Relaxed structures from a DFT study of amorphous Ru50Ta50

They can include metastable forms and reference structures, such as a clean host or a free molecule. Learned potentials proposed many of the starting structures, and made any amorphous part.

A host's cell (Ru50Ta50), relaxed in r2SCAN with forces of up to 0.24 eV/Å left:
100
Lattice="11.7586 0.2087 -0.0592 0.2053 11.7459 -0.09 -0.057 -0.0901 11.7183" pbc="T T T"
Ta 1.787 10.807 -0.09
Ta 8.935 11.331 -0.062
Ta 3.059 8.211 -0.021
Ru 1.758 1.904 0.078
Ta 2.673 4.782 0.268
Ru 4.189 0.46 0.486
Ru 10.686 3.729 0.63
Ru 11.241 0.661 0.9
Ta 6.321 2.07 0.965
Ta 7.047 6.76 1.081
Ta 11.066 9.599 1.221
Ru 10.108 6.609 1.313
Ru 4.087 9.979 1.509
Ru 5.114 4.63 1.731
Ta 0.932 6.451 1.724
Ru 6.752 11.103 1.664
Ta 8.196 4.444 1.852
Ta 3.588 2.514 2.027
Ta 8.433 8.927 2.117
Ru 2.125 0.199 2.244
Ta 0.677 2.686 2.294
Ta 9.67 2.074 2.425
Ru 1.612 9.06 2.376
Ta 3.823 7.005 2.504
Ru 9.459 11.158 2.656
Ru 2.394 4.569 3.008
Ru 7.385 1.416 3.206
Ta 5.742 9.066 3.17
Ta 0.228 11.309 3.344
Ta 10.8 4.987 3.52
Ru 11.203 7.965 3.49
Ta 4.83 0.454 3.659
Ru 8.827 6.675 3.672
Ta 5.876 3.31 3.752
Ta 6.305 6.233 3.966
Ta 3.091 10.119 4.195
Ru 7.474 10.832 4.298
Ta 1.967 1.603 4.42
Ru 8.517 3.788 4.445
Ta 1.609 6.626 4.532
Ru 11.011 2.059 4.66
Ru 4.149 5.392 4.728
Ta 9.291 8.888 5.019
Ru 10.308 11.198 5.277
Ru 3.828 2.842 5.398
Ru 1.06 4.078 5.384
Ru 6.867 8.253 5.443
Ta 0.729 9.162 5.534
Ta 8.493 1.36 5.588
Ru 5.292 10.349 5.595
Ta 4.118 7.862 5.729
Ru 1.018 11.68 5.957
Ta 8.257 5.756 6.096
Ta 10.919 6.82 6.188
Ru 5.987 1.194 6.282
Ta 10.457 3.838 6.435
Ta 3.372 0.447 6.532
Ta 5.887 3.856 6.66
Ru 7.914 10.587 6.86
Ta 2.9 5.068 7.034
Ru 5.73 6.332 7.131
Ru 1.654 7.417 7.16
Ru 10.652 1.294 7.339
Ru 3.243 9.856 7.406
Ta 1.204 2.349 7.49
Ru 8.258 2.881 7.562
Ta 8.471 8.032 7.718
Ta 10.574 10.005 7.664
Ru 5.947 8.935 7.891
Ru 0.452 5.08 8.011
Ru 4.019 2.491 8.079
Ta 5.702 11.37 8.269
Ru 1.113 11.344 8.419
Ta 9.685 5.715 8.617
Ta 8.589 0.483 8.752
Ta 3.989 7.626 8.795
Ru 7.295 4.79 8.85
Ru 11.234 7.668 8.899
Ta 1.498 9.039 9.249
Ru 10.503 3.368 9.288
Ta 6.249 2.294 9.379
Ta 4.578 4.796 9.375
Ru 8.03 9.8 9.591
Ta 2.926 0.711 9.705
Ru 1.891 3.425 9.654
Ru 2.137 6.261 9.713
Ta 6.734 6.991 9.781
Ta 11.443 1.228 10.13
Ru 4.145 10.022 10.129
Ru 10.966 10.302 10.282
Ru 6.309 0.163 10.708
Ta 11.696 5.42 10.735
Ta 9.294 8.023 10.95
Ta 8.716 2.495 10.983
Ru 4.145 2.873 11.038
Ru 8.902 5.286 11.006
Ru 6.556 4.227 11.32
Ru 4.726 6.391 11.363
Ru 0.451 7.766 11.387
Ta 6.264 9.201 11.594

A host's cell (Ru50Ta50), relaxed in r2SCAN with forces of up to 0.24 eV/Å left:
100
Lattice="11.4335 -0.0151 0.0539 -0.0152 12.0234 -0.1531 0.0526 -0.1505 11.7445" pbc="T T T"
Ta 7.964 1.419 0.308
Ta 3.461 10.942 0.362
Ru 5.708 0.335 0.456
Ru 1.924 8.421 0.505
Ru 8.141 10.764 0.471
Ru 3.457 2.035 0.615
Ru 11.324 6.377 0.679
Ta 9.949 8.761 0.777
Ru 7.261 8.21 0.994
Ru 0.747 10.605 0.98
Ru 4.153 4.965 1.052
Ta 4.379 8.024 1.183
Ta 10.22 0 1.529
Ru 0.488 2.192 1.655
Ta 8.754 6.064 1.667
Ta 5.703 2.781 1.81
Ru 9.027 2.969 2.024
Ru 6.22 6.002 2.033
Ta 2.156 6.234 2.125
Ta 5.89 10.565 2.321
Ta 11.328 4.508 2.465
Ru 3.179 9.944 2.661
Ta 2.81 3.313 2.832
Ru 4.244 0.631 2.926
Ta 0.632 8.682 2.93
Ta 1.596 0.175 2.96
Ta 8.724 9.425 2.998
Ru 8.059 0.144 3.055
Ru 5.602 8.239 3.447
Ru 10.239 7.038 3.505
Ta 7.172 4.324 3.561
Ru 10.782 10.946 3.657
Ta 10.354 1.639 3.886
Ta 4.489 5.695 3.924
Ru 3.124 7.878 4.326
Ru 1.277 5.632 4.383
Ru 9.871 4.347 4.452
Ru 0.928 2.864 4.607
Ru 5.186 2.927 4.591
Ta 7.716 7.056 4.597
Ta 6.048 0.509 4.83
Ru 8.043 2.213 4.78
Ru 7.124 10.031 4.777
Ta 1.84 10.116 5.11
Ru 4.363 10.57 5.087
Ta 3.056 1.175 5.211
Ta 8.81 11.822 5.503
Ru 3.01 3.984 5.645
Ta 10.326 9.171 5.586
Ru 9.839 6.395 6.034
Ru 0.903 7.736 5.971
Ta 0.277 0.267 6.12
Ta 5.421 8.223 6.084
Ta 8.016 4.456 6.217
Ru 5.62 5.341 6.208
Ru 10.138 2.475 6.53
Ta 3.09 6.33 6.501
Ta 0.393 4.739 6.777
Ru 8.049 8.615 6.825
Ru 4.826 0.893 7.226
Ru 1.776 2.143 7.171
Ta 7.196 1.966 7.313
Ru 3.274 8.949 7.304
Ta 6.646 11.006 7.445
Ta 4.541 3.418 7.62
Ta 2.808 11.53 7.615
Ta 0.669 9.69 7.808
Ta 7.309 6.597 8.005
Ru 9.691 10.333 8.056
Ta 10.307 7.357 8.192
Ta 9.512 0.809 8.393
Ru 2.338 4.469 8.623
Ta 9.369 4.526 8.622
Ru 1.686 7.141 8.556
Ru 4.554 6.306 8.688
Ru 5.939 8.795 8.737
Ru 0.527 0.234 8.812
Ru 6.61 4.273 8.985
Ta 0.263 2.827 9.141
Ru 3 1.856 9.493
Ru 4.581 11.209 9.519
Ru 7.472 11.637 9.744
Ru 8.315 2.468 9.83
Ru 11.461 5.36 9.824
Ta 8.336 8.786 9.894
Ta 5.711 1.608 9.983
Ta 3.695 8.515 9.998
Ru 1.804 10.294 10.131
Ta 4.392 4.034 10.438
Ta 0.221 8.117 10.413
Ta 10.367 10.873 10.508
Ru 9.015 6.474 10.695
Ta 2.589 6.165 10.883
Ta 6.126 6.564 10.875
Ru 10.55 1.514 11.198
Ta 5.985 9.658 11.181
Ta 1.534 0.676 11.269
Ta 9.899 3.977 11.537
Ta 1.579 3.742 11.678
Ru 7.084 4.095 11.679

A host's cell (Ru50Ta50), relaxed in r2SCAN with forces of up to 0.21 eV/Å left:
100
Lattice="11.7926 0.2669 0.1929 0.271 11.9463 0.202 0.1956 0.2022 11.497" pbc="T T T"
Ru 2.788 2.595 0.341
Ta 5.268 1.162 0.432
Ru 5.122 10.105 0.36
Ru 7.476 8.789 0.621
Ru 5.305 7.011 0.922
Ru 10.115 8.087 0.947
Ru 11.885 6.274 0.967
Ru 6.913 4.059 1.111
Ru 3.195 11.925 1.131
Ru 2.546 6.54 1.177
Ru 10.457 4.138 1.343
Ta 8.135 6.361 1.342
Ta 0.601 10.84 1.423
Ta 4.421 4.208 1.528
Ta 3.184 9.146 1.744
Ta 7.528 11.113 1.686
Ta 0.393 1.559 1.929
Ta 1.379 4.279 1.957
Ru 10.065 11.827 2.138
Ta 9.012 2.287 2.181
Ru 6.392 1.86 2.589
Ta 6.089 8.448 2.873
Ta 5.058 11.269 2.936
Ta 3.402 1.739 3.055
Ta 10.396 6.192 3.133
Ta 0.894 8.088 3.066
Ta 9.274 9.186 3.111
Ru 6.1 5.856 3.22
Ru 8.332 4.578 3.435
Ta 3.467 6.389 3.531
Ru 2.201 11.353 3.506
Ru 8.049 11.858 4.119
Ta 11.027 3.499 4.164
Ta 5.283 3.591 4.235
Ru 2.253 3.683 4.228
Ru 3.791 9.046 4.183
Ru 11.476 10.303 4.286
Ta 10.214 0.668 4.415
Ta 7.973 7.153 4.754
Ru 5.706 1.048 4.942
Ta 0.737 5.734 4.933
Ta 8.077 2.627 5.009
Ru 10.608 7.84 5.01
Ta 1.144 1.107 5.104
Ta 6.59 9.955 5.281
Ru 5.11 7.139 5.473
Ta 3.979 11.573 5.516
Ta 1.711 9.963 5.69
Ru 6.935 5.032 5.897
Ru 9.32 10.19 5.912
Ru 2.406 7.439 6.01
Ru 3.392 2.067 6.131
Ta 9.661 5.093 6.131
Ta 3.666 4.867 6.167
Ru 10.248 2.244 6.553
Ta 7.871 0.349 6.736
Ta 0.691 3.548 6.665
Ru 4.214 9.353 6.769
Ta 5.745 2.703 7.014
Ru 11.581 9.073 6.996
Ru 9.198 7.897 7.251
Ta 11.375 11.678 7.29
Ta 6.694 7.44 7.49
Ru 8.139 3.225 7.742
Ru 5.491 12.008 7.698
Ru 7.248 9.897 7.767
Ru 1.953 5.191 7.991
Ta 11.305 6.462 8.136
Ta 2.541 11.884 8.06
Ru 5.475 4.977 8.194
Ta 3.943 6.978 8.218
Ru 0.287 1.608 8.366
Ta 1.806 8.95 8.515
Ta 3.067 2.841 8.618
Ru 8.253 5.627 8.556
Ru 9.575 10.435 8.604
Ru 10.534 3.968 8.686
Ta 4.689 10.067 9.051
Ta 9.414 1.159 9.164
Ru 6.722 1.621 9.17
Ru 11.139 8.676 9.629
Ru 4.086 0.736 9.832
Ta 8.721 8.146 9.907
Ru 12.006 11.316 9.902
Ru 1.421 6.702 10.008
Ru 6.202 8.378 10.008
Ta 7.282 11.191 10.139
Ru 5.293 3.431 10.384
Ta 0.45 3.818 10.492
Ta 3.36 5.067 10.489
Ta 6.442 5.825 10.456
Ta 1.505 1.036 10.557
Ru 10.297 6.117 10.612
Ta 8.824 3.903 10.696
Ta 3.696 8.052 10.746
Ru 2.725 10.504 10.692
Ru 10.83 1.801 11.28
Ta 9.995 10.76 11.364
Ta 0.914 8.741 11.486
Ru 8.12 1.36 11.569

A host's cell (Ru50Ta50), relaxed in r2SCAN with forces of up to 0.23 eV/Å left:
100
Lattice="11.7462 -0.0309 0.1008 -0.0328 11.5284 0.1656 0.1004 0.1648 11.9206" pbc="T T T"
Ta 9.92 0.433 0.281
Ru 8.431 7.544 0.332
Ta 3.679 4.222 0.497
Ta 6.317 5.866 0.618
Ru 10.547 9.24 0.572
Ta 10.68 6.279 0.696
Ru 8.514 3.45 0.763
Ru 1.797 2.544 0.973
Ru 11.371 3.809 0.956
Ru 4.485 1.429 1.178
Ta 3.409 7.672 1.175
Ta 7.22 1.039 1.47
Ru 7.98 10.052 1.677
Ru 6.019 3.516 2.011
Ru 0.628 7.609 1.987
Ta 4.964 10.487 2.127
Ru 11.55 0.998 2.272
Ta 1.531 5.238 2.493
Ru 6.611 7.745 2.536
Ta 0.081 10.059 2.544
Ru 2.611 9.595 2.638
Ta 2.544 0.65 2.689
Ta 9.873 2.886 2.824
Ta 8.031 5.117 2.752
Ta 9.433 8.039 2.777
Ru 3.409 3.33 2.992
Ta 4.661 5.663 3.109
Ru 10.621 5.51 3.316
Ta 9.379 11.435 3.504
Ru 0.508 3.072 3.748
Ta 5.199 1.574 3.841
Ru 2.71 7.191 3.849
Ru 7.806 2.116 3.933
Ru 6.655 11.05 4.002
Ta 4.927 8.528 4.448
Ta 0.131 7.604 4.491
Ru 5.869 4.022 4.676
Ta 0.589 0.294 4.777
Ta 7.053 6.413 4.881
Ta 7.956 9.138 4.876
Ru 3.89 10.981 4.904
Ru 2.739 1.949 5.075
Ru 2.224 4.695 5.057
Ru 1.824 9.434 5.184
Ru 10.563 9.762 5.203
Ru 8.669 4.38 5.428
Ru 9.452 7.143 5.586
Ta 11.362 4.876 5.714
Ta 10.043 2.214 5.755
Ru 4.528 6.355 5.764
Ru 8.686 0.08 5.985
Ta 7.081 2.275 6.409
Ta 2.081 6.798 6.529
Ta 6.083 10.673 6.525
Ru 4.717 1.298 6.58
Ta 0.954 2.509 6.74
Ta 3.981 3.95 6.728
Ru 6.48 4.862 7.15
Ta 6.561 7.88 7.072
Ru 2.205 11.453 7.103
Ta 3.552 9.135 7.336
Ta 0.369 9.185 7.3
Ru 11.157 11.525 7.316
Ru 11.361 6.693 7.724
Ta 8.803 6.042 7.846
Ta 9.048 9.383 7.774
Ru 1.557 4.756 8.047
Ru 2.963 2.181 8.323
Ta 10.664 3.826 8.318
Ru 7.15 0.517 8.401
Ta 4.438 6.449 8.412
Ru 8.214 3.322 8.664
Ta 9.629 0.975 8.765
Ta 5.54 2.524 8.878
Ru 4.282 11.354 8.923
Ru 6.294 9.564 9.006
Ru 0.609 1.267 9.25
Ta 1.746 7.395 9.457
Ta 1.86 10.562 9.485
Ru 6.406 5.175 9.702
Ru 3.659 4.391 9.761
Ta 7.357 7.522 9.914
Ta 10.346 7.884 10.006
Ru 10.948 10.381 9.968
Ru 11.438 5.583 10.204
Ta 4.135 8.912 10.202
Ta 1.21 3.517 10.44
Ru 10.355 2.837 10.683
Ta 8.839 5.117 10.719
Ta 8.476 10.262 10.68
Ru 7.962 1.602 10.816
Ta 3.418 1.661 10.817
Ru 4.43 6.613 11.052
Ta 5.824 11.612 11.094
Ta 6.102 3.177 11.405
Ru 1.323 8.82 11.503
Ta 0.991 0.215 11.772
Ru 1.817 5.932 11.84
Ru 3.373 10.682 11.938
Ta 6.193 8.966 12.096
